Relaxed crystal structures

Ta2Fe4GaAl (R-3m), relaxed in r2SCAN:
{"group": "R-3m", "cell": {"a": 4.142, "c": 20.298}, "sites": [["Al", "3a", 0, 0, 0], ["Ga", "3b", 0, 0, 0.5], ["Ta", "6c", 0, 0, 0.2497], ["Fe", "6c", 0, 0, 0.1243], ["Fe", "6c", 0, 0, 0.3743]]}

CoAu2AlO4 (P-3m1), relaxed in r2SCAN:
{"group": "P-3m1", "cell": {"a": 2.891, "c": 12.198}, "sites": [["Au", "2d", "1/3", "2/3", 0.2484], ["Co", "1a", 0, 0, 0], ["Al", "1b", 0, 0, 0.5], ["O", "2d", "1/3", "2/3", 0.0774], ["O", "2d", "1/3", "2/3", 0.4226]]}

Au2AlRhO4 (P-3m1), relaxed in r2SCAN:
{"group": "P-3m1", "cell": {"a": 2.986, "c": 12.345}, "sites": [["Au", "2d", "1/3", "2/3", 0.2544], ["Rh", "1a", 0, 0, 0], ["Al", "1b", 0, 0, 0.5], ["O", "2d", "1/3", "2/3", 0.086], ["O", "2d", "1/3", "2/3", 0.4255]]}

LiAlMo2N4 (P-3m1), relaxed in r2SCAN:
{"group": "P-3m1", "cell": {"a": 2.861, "c": 10.383}, "sites": [["Al", "1a", 0, 0, 0], ["Li", "1b", 0, 0, 0.5], ["Mo", "2d", "2/3", "1/3", 0.2459], ["N", "2d", "1/3", "2/3", 0.1091], ["N", "2d", "1/3", "2/3", 0.3646]]}

CoAu2AlO4 (R-3m), relaxed in r2SCAN:
{"group": "R-3m", "cell": {"a": 2.892, "c": 36.595}, "sites": [["Co", "3a", 0, 0, 0], ["Al", "3b", 0, 0, 0.5], ["Au", "6c", 0, 0, 0.2505], ["O", "6c", 0, 0, 0.3075], ["O", "6c", 0, 0, 0.1925]]}

CoAu2AlO4 (P2/m), relaxed in r2SCAN:
{"group": "P2/m", "cell": {"a": 4.995, "b": 2.894, "c": 6.326, "beta": 105.14}, "sites": [["Co", "1a", 0, 0, 0], ["Al", "1e", 0.5, 0.5, 0], ["Au", "1f", 0, 0.5, 0.5], ["Au", "1g", 0.5, 0, 0.5], ["O", "2m", 0.3879, 0, 0.1551], ["O", "2n", 0.8835, 0.5, 0.1558]]}
